Relaxed structures: Pna21 ZnGeN2(010) on 4H SiC(11-20)

2 cells of ZnGeN2(010) on 1 of SiC(11-20), with [100] along [1-100]; the film is strained by −2.1% and −2.9% in the plane and +2.0% along its normal. The learned potential PET-MAD placed the film on the substrate, for up to three pairs of terminations. DFT then relaxed up to 6 Å on each side of the interface, with the rest of the substrate held and the rest of the film rigid, and the same atoms of each slab alone.

The interface (48 C, 24 Ge, 48 N, 48 Si and 24 Zn atoms), relaxed in r2SCAN+rVV10:
192
Lattice="5.3243 0 0 0 10.0628 0 0 0 50.4" pbc="T T F"
C 2.645 1.851 6.846
C 0.902 4.351 6.928
C 2.679 6.88 6.85
C 4.418 9.383 6.929
Si 2.85 0.123 7.088
Si 1.081 2.62 7.115
Si 2.468 5.153 7.091
Si 4.242 7.652 7.117
Si 3.545 2.509 8.337
Si 1.777 7.544 8.338
C 5.302 1.866 8.384
C 3.55 4.388 8.382
Si 5.302 5.022 8.363
C 0.02 6.898 8.384
C 1.769 9.423 8.382
Si 0.018 10.053 8.365
C 2.665 1.886 9.922
C 0.871 4.41 9.934
Si 2.649 5.029 9.949
C 2.658 6.919 9.921
C 4.45 9.441 9.937
Si 2.672 10.06 9.949
Si 0.885 2.518 9.953
Si 4.438 7.549 9.953
C 5.322 1.882 11.473
Si 3.547 2.513 11.466
C 3.547 4.406 11.47
Si 5.322 5.027 11.473
C 0.002 6.913 11.473
Si 1.776 7.545 11.467
C 1.777 9.437 11.47
Si 0.002 10.059 11.473
C 2.662 1.884 13.007
Si 0.887 2.515 13.007
C 0.887 4.407 13.007
Si 2.662 5.03 13.007
C 2.662 6.916 13.007
Si 4.437 7.546 13.007
C 4.437 9.438 13.007
Si 2.662 10.062 13.007
C 0 1.884 14.544
Si 3.549 2.515 14.544
C 3.549 4.407 14.544
Si 0 5.03 14.544
C 0 6.916 14.544
Si 1.775 7.546 14.544
C 1.775 9.438 14.544
Si 0 10.062 14.544
C 2.662 1.884 16.081
Si 0.887 2.515 16.081
C 0.887 4.407 16.081
Si 2.662 5.03 16.081
C 2.662 6.916 16.081
Si 4.437 7.546 16.081
C 4.437 9.438 16.081
Si 2.662 10.062 16.081
C 0 1.884 17.618
Si 3.549 2.515 17.618
C 3.549 4.407 17.618
Si 0 5.03 17.618
C 0 6.916 17.618
Si 1.775 7.546 17.618
C 1.775 9.438 17.618
Si 0 10.062 17.618
Si 2.657 5.031 19.144
C 2.654 1.883 19.158
Si 0.879 2.515 19.157
C 0.883 4.407 19.153
C 2.672 6.918 19.162
Si 4.449 7.548 19.161
C 4.444 9.439 19.162
Si 2.666 10.059 19.155
C 5.306 1.885 20.693
Si 3.534 2.523 20.692
C 3.532 4.414 20.665
Si 5.311 5.026 20.688
C 0.027 6.914 20.699
Si 1.802 7.557 20.708
C 1.791 9.442 20.689
Si 0.013 10.058 20.705
C 2.613 1.87 22.233
Si 0.861 2.524 22.227
C 0.863 4.411 22.229
Si 2.634 5.038 22.2
Si 4.492 7.551 22.237
Si 2.681 10.047 22.243
C 2.714 6.925 22.264
C 4.464 9.429 22.255
C 3.513 4.401 23.648
C 5.251 1.837 23.696
Si 3.486 2.568 23.699
Si 5.235 5.019 23.742
C 1.815 9.453 23.747
C 0.118 6.887 23.777
Si 1.878 7.61 23.799
Si 0.08 10.042 23.783
N 0.479 4.378 25.248
Zn 2.855 0.103 25.339
Zn 2.564 5.016 25.275
N 4.738 9.465 25.307
Ge 5.273 2.63 25.435
N 2.784 7.107 25.353
Ge 4.645 7.622 25.363
N 3.311 2.15 25.476
N 0.256 7.121 26.915
Zn 0.308 0.044 26.993
N 0.62 2.028 26.998
Ge 2.365 2.634 27.03
Ge 2.034 7.654 27.009
Zn 0.406 5.129 27.075
N 2.223 9.471 27.148
N 2.384 4.452 27.184
N 2.876 6.971 28.513
N 3.06 1.925 28.561
Ge 3.023 0.086 28.66
Zn 4.938 2.614 28.663
Ge 3.076 5.148 28.693
Zn 4.783 7.639 28.688
N 4.839 4.617 28.79
N 4.781 9.622 28.776
N 2.173 4.603 30.213
N 2.135 9.65 30.203
Ge 0.371 0.106 30.29
Zn 2.234 2.596 30.294
Ge 0.415 5.139 30.315
Zn 2.205 7.655 30.306
N 0.317 1.942 30.398
N 0.317 6.973 30.398
N 4.97 4.46 31.837
N 4.97 9.492 31.837
Zn 3.07 0.099 31.93
Ge 4.901 2.624 31.938
Zn 3.07 5.13 31.93
Ge 4.901 7.656 31.938
N 3.139 2.095 32.043
N 3.139 7.127 32.043
N 0.476 2.095 33.469
N 0.476 7.127 33.469
Zn 0.408 0.098 33.581
Ge 2.237 2.624 33.573
Zn 0.408 5.13 33.581
Ge 2.237 7.655 33.573
N 2.307 4.46 33.672
N 2.307 9.492 33.672
N 2.979 1.943 35.114
N 2.979 6.974 35.114
Ge 3.05 0.105 35.213
Zn 4.879 2.609 35.203
Ge 3.05 5.136 35.213
Zn 4.879 7.641 35.203
N 4.814 4.61 35.314
N 4.814 9.641 35.314
N 2.152 4.608 36.744
N 2.152 9.64 36.744
Ge 0.388 0.104 36.845
Ge 0.388 5.136 36.845
N 0.317 1.942 36.947
Zn 2.217 2.608 36.858
N 0.317 6.973 36.947
Zn 2.217 7.64 36.858
N 4.97 4.46 38.386
N 4.97 9.492 38.386
Zn 3.07 0.099 38.479
Ge 4.901 2.624 38.488
Zn 3.07 5.13 38.479
Ge 4.901 7.656 38.488
N 3.139 2.095 38.592
N 3.139 7.127 38.592
N 0.468 2.106 40.028
N 0.468 7.137 40.028
Zn 0.425 0.106 40.091
Ge 2.236 2.631 40.109
Zn 0.425 5.137 40.091
Ge 2.236 7.662 40.109
N 2.321 4.468 40.22
N 2.321 9.499 40.22
N 2.973 1.954 41.659
N 2.973 6.986 41.659
Ge 3.066 0.119 41.769
Zn 4.853 2.617 41.813
Ge 3.066 5.151 41.769
Zn 4.853 7.649 41.813
N 4.817 4.597 41.869
N 4.817 9.628 41.869
Ge 0.539 0.327 43.155
Zn 2.001 2.724 43.244
Ge 0.539 5.359 43.155
Zn 2.001 7.756 43.244
N 2.176 4.624 43.297
N 2.176 9.655 43.297
N 0.255 1.989 43.579
N 0.255 7.02 43.579

The strained slab of Pna21 ZnGeN2(010) alone (24 Ge, 48 N and 24 Zn atoms), relaxed in r2SCAN+rVV10:
96
Lattice="5.3243 0 0 0 10.0628 0 0 0 32" pbc="T T F"
N 5.027 4.503 6.821
N 5.027 9.534 6.821
Zn 3.266 0.192 7.13
N 3.112 2.099 7.097
Zn 3.266 5.224 7.13
N 3.112 7.131 7.097
Ge 4.757 2.829 7.219
Ge 4.757 7.861 7.219
N 0.473 2.076 8.529
N 0.473 7.108 8.529
Zn 0.436 0.094 8.568
Ge 2.225 2.627 8.621
Zn 0.436 5.125 8.568
Ge 2.224 7.659 8.621
N 2.313 4.46 8.742
N 2.313 9.491 8.742
N 2.967 1.944 10.177
N 2.967 6.975 10.177
Ge 3.059 0.108 10.283
Zn 4.864 2.611 10.29
Ge 3.059 5.139 10.283
Zn 4.864 7.642 10.29
N 4.825 4.61 10.363
N 4.825 9.642 10.363
N 2.156 4.605 11.809
N 2.156 9.636 11.809
Ge 0.394 0.1 11.897
Zn 2.22 2.607 11.916
Ge 0.394 5.131 11.897
Zn 2.22 7.639 11.916
N 0.32 1.936 12.002
N 0.32 6.968 12.002
N 4.973 4.454 13.441
N 4.973 9.486 13.441
Zn 3.073 0.093 13.534
Ge 4.904 2.619 13.542
Zn 3.073 5.124 13.534
Ge 4.904 7.65 13.542
N 3.143 2.09 13.647
N 3.143 7.121 13.647
N 0.48 2.09 15.072
N 0.48 7.121 15.072
Zn 0.412 0.092 15.185
Ge 2.241 2.618 15.177
Zn 0.412 5.124 15.185
Ge 2.241 7.65 15.177
N 2.311 4.454 15.276
N 2.311 9.486 15.276
N 2.982 1.937 16.718
N 2.982 6.969 16.718
Ge 3.054 0.099 16.817
Zn 4.882 2.603 16.807
Ge 3.054 5.13 16.817
Zn 4.882 7.635 16.807
N 4.817 4.604 16.918
N 4.817 9.635 16.918
N 2.156 4.603 18.348
N 2.156 9.634 18.348
Ge 0.392 0.099 18.449
Ge 0.392 5.13 18.449
Zn 2.221 2.602 18.462
Zn 2.221 7.634 18.462
N 0.32 1.936 18.551
N 0.32 6.968 18.551
N 4.973 4.454 19.99
N 4.973 9.486 19.99
Zn 3.073 0.093 20.083
Ge 4.904 2.619 20.091
Zn 3.073 5.124 20.083
Ge 4.904 7.65 20.091
N 3.143 2.09 20.196
N 3.143 7.121 20.196
N 0.472 2.1 21.632
N 0.472 7.131 21.632
Zn 0.429 0.1 21.695
Ge 2.239 2.625 21.713
Zn 0.429 5.131 21.695
Ge 2.239 7.657 21.713
N 2.325 4.462 21.823
N 2.325 9.493 21.823
N 2.977 1.948 23.262
N 2.977 6.98 23.262
Ge 3.069 0.113 23.372
Zn 4.857 2.611 23.417
Ge 3.069 5.145 23.372
Zn 4.857 7.643 23.417
N 4.821 4.591 23.472
N 4.821 9.622 23.472
Ge 0.543 0.321 24.758
Zn 2.005 2.719 24.848
Ge 0.543 5.353 24.758
Zn 2.005 7.75 24.848
N 2.18 4.618 24.9
N 2.18 9.649 24.9
N 0.258 1.983 25.183
N 0.258 7.015 25.183

The interface (48 C, 24 Ge, 48 N, 48 Si and 24 Zn atoms), relaxed in r2SCAN+rVV10:
192
Lattice="5.3243 0 0 0 10.0628 0 0 0 50.4" pbc="T T F"
C 2.645 1.851 6.839
C 2.679 6.88 6.843
C 0.902 4.351 6.92
C 4.418 9.383 6.922
Si 2.85 0.123 7.081
Si 1.081 2.62 7.108
Si 2.468 5.153 7.084
Si 4.242 7.652 7.11
Si 3.545 2.509 8.33
Si 1.777 7.544 8.331
C 5.302 1.866 8.377
C 3.55 4.388 8.374
Si 5.302 5.022 8.355
C 0.02 6.898 8.377
C 1.769 9.423 8.374
Si 0.018 10.053 8.358
C 2.665 1.886 9.915
Si 0.885 2.518 9.945
C 0.871 4.41 9.927
Si 2.649 5.029 9.941
C 2.658 6.919 9.914
Si 4.438 7.549 9.946
C 4.45 9.441 9.93
Si 2.672 10.06 9.942
C 5.322 1.882 11.466
Si 3.547 2.513 11.459
C 3.547 4.406 11.463
Si 5.322 5.027 11.465
C 0.002 6.913 11.466
Si 1.776 7.545 11.459
C 1.777 9.437 11.463
Si 0.002 10.059 11.466
C 2.662 1.884 13
Si 0.887 2.515 13
C 0.887 4.407 13
Si 2.662 5.03 13
C 2.662 6.916 13
Si 4.437 7.546 13
C 4.437 9.438 13
Si 2.662 10.062 13
C 0 1.884 14.537
Si 3.549 2.515 14.537
C 3.549 4.407 14.537
Si 0 5.03 14.537
C 0 6.916 14.537
Si 1.775 7.546 14.537
C 1.775 9.438 14.537
Si 0 10.062 14.537
C 2.662 1.884 16.074
Si 0.887 2.515 16.074
C 0.887 4.407 16.074
Si 2.662 5.03 16.074
C 2.662 6.916 16.074
Si 4.437 7.546 16.074
C 4.437 9.438 16.074
Si 2.662 10.062 16.074
C 0 1.884 17.611
Si 3.549 2.515 17.611
C 3.549 4.407 17.611
Si 0 5.03 17.611
C 0 6.916 17.611
Si 1.775 7.546 17.611
C 1.775 9.438 17.611
Si 0 10.062 17.611
Si 2.668 0.001 19.134
C 2.654 1.887 19.148
Si 2.658 5.029 19.148
C 2.669 6.914 19.142
Si 4.443 7.545 19.149
Si 0.877 2.515 19.154
C 0.879 4.408 19.162
C 4.443 9.438 19.153
C 5.298 1.883 20.691
Si 3.522 2.525 20.693
C 3.531 4.409 20.681
Si 5.308 5.029 20.708
C 0.015 6.918 20.687
Si 1.788 7.553 20.672
C 1.796 9.444 20.653
Si 0.02 10.059 20.689
Si 2.696 0.018 22.181
C 2.616 1.9 22.234
Si 0.835 2.511 22.232
Si 2.644 5.015 22.235
C 2.706 6.898 22.192
Si 4.452 7.555 22.22
C 4.465 9.443 22.247
C 0.856 4.395 22.277
C 1.822 9.428 23.616
C 3.499 4.422 23.747
C 0.053 6.881 23.687
Si 1.849 7.589 23.658
Si 0.116 10.06 23.748
C 5.199 1.861 23.773
Si 3.428 2.568 23.797
Si 5.216 5.03 23.782
Zn 2.655 0.002 25.291
N 2.538 2.067 25.254
Ge 0.743 2.537 25.349
Zn 2.489 5.184 25.338
N 0.532 4.44 25.404
N 2.078 7.186 25.363
N 5.03 9.404 25.355
Ge 0.196 7.603 25.458
N 5.22 1.944 26.896
Ge 4.91 0.14 27.032
Zn 3.273 2.599 27.026
Ge 5.022 5.093 27.002
N 4.921 6.93 27.013
Zn 3.033 7.67 27.015
N 3.266 4.579 27.134
N 3.149 9.676 27.196
N 0.601 4.593 28.526
N 0.511 9.628 28.528
Ge 2.359 5.134 28.647
Ge 2.263 0.127 28.691
Zn 0.528 2.607 28.68
Zn 0.467 7.63 28.675
N 2.427 1.955 28.764
N 2.358 6.967 28.775
N 3.079 4.466 30.203
N 3.029 9.483 30.207
Zn 4.927 0.087 30.294
Ge 3.14 2.632 30.309
Zn 4.985 5.123 30.272
Ge 3.125 7.647 30.298
N 4.894 2.092 30.398
N 4.894 7.123 30.398
N 2.232 2.09 31.827
N 2.232 7.122 31.827
Zn 2.298 0.09 31.941
Ge 0.469 2.618 31.929
Zn 2.298 5.122 31.941
Ge 0.469 7.649 31.929
N 0.397 4.455 32.031
N 0.397 9.487 32.031
N 5.05 1.942 33.469
N 5.05 6.973 33.469
Ge 4.981 0.106 33.571
Zn 3.15 2.612 33.562
Ge 4.981 5.138 33.571
Zn 3.15 7.643 33.562
N 3.22 4.609 33.676
N 3.22 9.64 33.676
N 0.557 4.609 35.101
N 0.557 9.64 35.101
Ge 2.318 0.106 35.206
Zn 0.489 2.611 35.213
Ge 2.318 5.137 35.206
Zn 0.489 7.643 35.213
N 2.388 1.942 35.304
N 2.388 6.973 35.304
N 3.059 4.456 36.746
N 3.059 9.488 36.746
Zn 4.959 0.091 36.836
Ge 3.131 2.618 36.846
Zn 4.959 5.122 36.836
Ge 3.131 7.649 36.846
N 4.894 2.092 36.947
N 4.894 7.123 36.947
N 2.232 2.09 38.377
N 2.232 7.122 38.377
Zn 2.298 0.09 38.49
Ge 0.469 2.618 38.478
Zn 2.298 5.122 38.49
Ge 0.469 7.649 38.478
N 0.397 4.455 38.58
N 0.397 9.487 38.58
N 5.058 1.947 40.026
N 5.058 6.979 40.026
Ge 4.982 0.11 40.111
Zn 3.156 2.612 40.073
Ge 4.982 5.141 40.111
Zn 3.156 7.644 40.073
N 3.218 4.61 40.218
N 3.218 9.642 40.218
N 0.556 4.612 41.648
N 0.556 9.644 41.648
Ge 2.313 0.093 41.762
Zn 0.514 2.62 41.813
Ge 2.313 5.124 41.762
Zn 0.514 7.651 41.813
N 2.374 1.933 41.855
N 2.374 6.964 41.855
Ge 3.41 2.716 43.129
Ge 3.41 7.747 43.129
Zn 4.873 0.237 43.27
N 3.081 4.455 43.285
Zn 4.873 5.269 43.27
N 3.081 9.486 43.285
N 4.985 2.105 43.589
N 4.985 7.136 43.589

The strained slab of Pna21 ZnGeN2(010) alone (24 Ge, 48 N and 24 Zn atoms), relaxed in r2SCAN+rVV10:
96
Lattice="5.3243 0 0 0 10.0628 0 0 0 32" pbc="T T F"
N 2.329 2.108 6.798
N 2.329 7.139 6.798
Zn 2.215 0.231 7.111
N 0.418 4.45 7.105
Zn 2.215 5.262 7.111
N 0.418 9.481 7.105
Ge 0.739 2.708 7.237
Ge 0.739 7.739 7.237
N 5.035 1.929 8.536
N 5.035 6.96 8.536
Ge 4.97 0.089 8.622
Zn 3.17 2.61 8.568
Ge 4.97 5.12 8.622
Zn 3.17 7.641 8.568
N 3.213 4.599 8.74
N 3.214 9.631 8.74
N 0.546 4.606 10.173
N 0.546 9.637 10.173
Ge 2.311 0.103 10.272
Zn 0.488 2.607 10.301
Ge 2.31 5.135 10.272
Zn 0.488 7.639 10.301
N 2.389 1.94 10.359
N 2.389 6.972 10.359
N 3.053 4.452 11.81
N 3.053 9.483 11.81
Zn 4.954 0.086 11.9
Ge 3.123 2.615 11.903
Zn 4.954 5.118 11.9
Ge 3.123 7.647 11.903
N 4.886 2.086 12.006
N 4.886 7.117 12.006
N 2.224 2.084 13.436
N 2.224 7.116 13.436
Zn 2.29 0.084 13.55
Ge 0.461 2.612 13.537
Zn 2.29 5.115 13.55
Ge 0.461 7.643 13.537
N 0.389 4.449 13.639
N 0.389 9.481 13.639
N 5.042 1.936 15.078
N 5.042 6.967 15.078
Ge 4.973 0.1 15.18
Zn 3.142 2.606 15.171
Ge 4.973 5.132 15.18
Zn 3.142 7.637 15.171
N 3.212 4.603 15.284
N 3.212 9.634 15.284
N 0.549 4.603 16.71
N 0.549 9.634 16.71
Ge 2.31 0.1 16.814
Zn 0.481 2.605 16.822
Ge 2.31 5.131 16.814
Zn 0.481 7.637 16.822
N 2.38 1.936 16.913
N 2.38 6.967 16.913
Zn 4.951 0.085 18.445
N 3.051 4.45 18.355
Zn 4.951 5.117 18.445
N 3.051 9.482 18.355
Ge 3.123 2.612 18.454
Ge 3.123 7.643 18.454
N 4.886 2.086 18.555
N 4.886 7.117 18.555
N 2.224 2.084 19.985
N 2.224 7.116 19.985
Zn 2.29 0.084 20.099
Ge 0.461 2.612 20.087
Zn 2.29 5.115 20.099
Ge 0.461 7.643 20.087
N 0.389 4.449 20.189
N 0.389 9.481 20.189
N 5.05 1.941 21.634
N 5.05 6.973 21.634
Ge 4.974 0.104 21.72
Zn 3.148 2.606 21.682
Ge 4.974 5.135 21.72
Zn 3.148 7.638 21.682
N 3.21 4.604 21.826
N 3.21 9.636 21.826
N 0.548 4.606 23.256
N 0.548 9.638 23.256
Ge 2.305 0.087 23.37
Zn 0.506 2.614 23.422
Ge 2.305 5.118 23.37
Zn 0.506 7.645 23.422
N 2.366 1.927 23.464
N 2.366 6.958 23.464
Ge 3.402 2.71 24.737
Ge 3.402 7.741 24.737
Zn 4.865 0.231 24.878
N 3.073 4.449 24.894
Zn 4.865 5.263 24.878
N 3.073 9.48 24.894
N 4.977 2.099 25.197
N 4.977 7.13 25.197
